Relaxed structures: P4/mmm MnPt(110) on Fm-3m Na2Se(111)

4 cells of MnPt(110) on 3 of Na2Se(111), with [1-12] along [1-21]; the film is strained by +3.2% and −2.1% in the plane and −0.6% along its normal. The learned potential PET-MAD placed the film on the substrate, for up to three pairs of terminations. DFT then relaxed up to 6 Å on each side of the interface, with the rest of the substrate held and the rest of the film rigid, and the same atoms of each slab alone.

The interface (24 Mn, 30 Na, 24 Pt and 15 Se atoms), relaxed in r2SCAN+rVV10:
93
Lattice="0 8.2494 0 -7.1441 -4.1247 0 0 0 43.2" pbc="T T F"
Na -4.758 -2.748 6.95
Na -7.14 1.377 6.95
Na -2.377 1.377 6.95
Se -7.138 -1.374 7.822
Se -4.756 2.751 7.822
Se -2.375 6.876 7.822
Na -7.134 -4.118 8.844
Na -4.753 0.006 8.844
Na -2.372 4.131 8.844
Na -2.387 -1.378 10.77
Na -4.768 2.747 10.77
Na -0.005 2.747 10.77
Se -4.763 0 11.745
Se 0 0 11.745
Se -2.381 4.125 11.745
Na -4.763 -2.75 12.717
Na -2.381 1.375 12.717
Na 0 5.5 12.717
Na -4.763 0 14.662
Na 0 0 14.662
Na -2.381 4.125 14.662
Se -4.763 -2.75 15.634
Se -2.381 1.375 15.634
Se 0 5.5 15.634
Na -2.381 -1.375 16.606
Na -4.763 2.75 16.606
Na 0 2.75 16.606
Na -4.763 -2.75 18.55
Na -2.381 1.375 18.55
Na 0 5.5 18.55
Se -2.381 -1.375 19.523
Se -4.763 2.75 19.523
Se 0 2.75 19.523
Na -4.765 -0.014 20.482
Na -7.142 4.124 20.472
Na -2.37 4.133 20.484
Na -7.141 -1.39 22.473
Na -4.729 2.728 22.475
Na -2.368 6.877 22.472
Se -4.755 -0.058 23.41
Se -2.328 4.142 23.411
Se 0 8.248 23.407
Na -7.087 1.359 24.091
Na -4.724 5.454 24.09
Na -2.353 1.355 24.203
Mn -0.243 0.154 26.203
Mn -5.667 -0.76 26.388
Mn -2.165 5.314 26.396
Mn -3.993 2.322 26.604
Pt -2.981 -0.287 26.673
Pt -1.227 2.749 26.668
Pt -6.615 1.754 26.788
Pt -4.813 4.876 26.791
Pt -6.617 -2.353 28.549
Mn -3.905 -1.814 28.591
Pt -4.809 0.709 28.587
Mn -2.126 1.245 28.56
Mn -5.726 3.321 28.63
Pt -3.004 3.833 28.588
Mn -0.368 4.312 28.589
Pt -1.256 6.931 28.55
Mn -5.722 -0.824 30.562
Pt -3.027 -0.285 30.595
Mn -0.356 0.222 30.554
Pt -6.611 1.757 30.586
Mn -3.928 2.284 30.561
Pt -1.253 2.788 30.596
Pt -4.814 4.87 30.586
Mn -2.134 5.391 30.562
Pt -6.607 -2.357 32.574
Mn -3.928 -1.841 32.574
Pt -4.821 0.737 32.574
Mn -2.142 1.253 32.574
Mn -5.714 3.315 32.574
Pt -3.035 3.83 32.574
Mn -0.356 4.346 32.574
Pt -1.249 6.924 32.574
Mn -5.714 -0.81 34.559
Pt -3.035 -0.294 34.559
Mn -0.356 0.221 34.559
Pt -6.607 1.768 34.559
Mn -3.928 2.284 34.559
Pt -1.249 2.799 34.559
Pt -4.821 4.862 34.559
Mn -2.142 5.377 34.559
Pt -6.607 -2.357 36.545
Mn -3.928 -1.841 36.545
Pt -4.821 0.737 36.545
Mn -2.142 1.253 36.545
Mn -5.714 3.315 36.545
Pt -3.035 3.83 36.545
Mn -0.356 4.346 36.545
Pt -1.249 6.924 36.545

The strained slab of P4/mmm MnPt(110) alone (24 Mn and 24 Pt atoms), relaxed in r2SCAN+rVV10:
48
Lattice="0 8.2494 0 -7.1441 -4.1247 0 0 0 23.04" pbc="T T F"
Mn -5.601 -0.882 6.453
Mn -0.243 0.149 6.453
Mn -3.815 2.212 6.453
Mn -2.029 5.305 6.453
Pt -2.922 -0.366 6.659
Pt -6.495 1.696 6.659
Pt -1.136 2.727 6.659
Pt -4.709 4.789 6.659
Pt -6.495 -2.429 8.525
Mn -3.816 -1.913 8.525
Pt -4.709 0.665 8.525
Mn -2.03 1.181 8.525
Mn -5.602 3.243 8.525
Pt -2.923 3.758 8.525
Mn -0.244 4.274 8.525
Pt -1.137 6.852 8.525
Mn -5.602 -0.882 10.514
Pt -2.922 -0.366 10.528
Mn -0.243 0.149 10.514
Pt -6.495 1.696 10.528
Mn -3.816 2.212 10.514
Pt -1.136 2.727 10.528
Pt -4.709 4.79 10.528
Mn -2.03 5.305 10.514
Pt -6.495 -2.429 12.513
Mn -3.816 -1.913 12.513
Pt -4.708 0.665 12.513
Mn -2.03 1.181 12.513
Mn -5.601 3.243 12.513
Pt -2.922 3.758 12.513
Mn -0.243 4.274 12.513
Pt -1.136 6.852 12.513
Mn -5.601 -0.882 14.498
Pt -2.922 -0.366 14.498
Mn -0.243 0.149 14.498
Pt -6.495 1.696 14.498
Mn -3.816 2.212 14.498
Pt -1.136 2.727 14.498
Pt -4.708 4.79 14.498
Mn -2.03 5.305 14.498
Pt -6.495 -2.429 16.484
Mn -3.816 -1.913 16.484
Pt -4.708 0.665 16.484
Mn -2.03 1.181 16.484
Mn -5.601 3.243 16.484
Pt -2.922 3.758 16.484
Mn -0.243 4.274 16.484
Pt -1.136 6.852 16.484
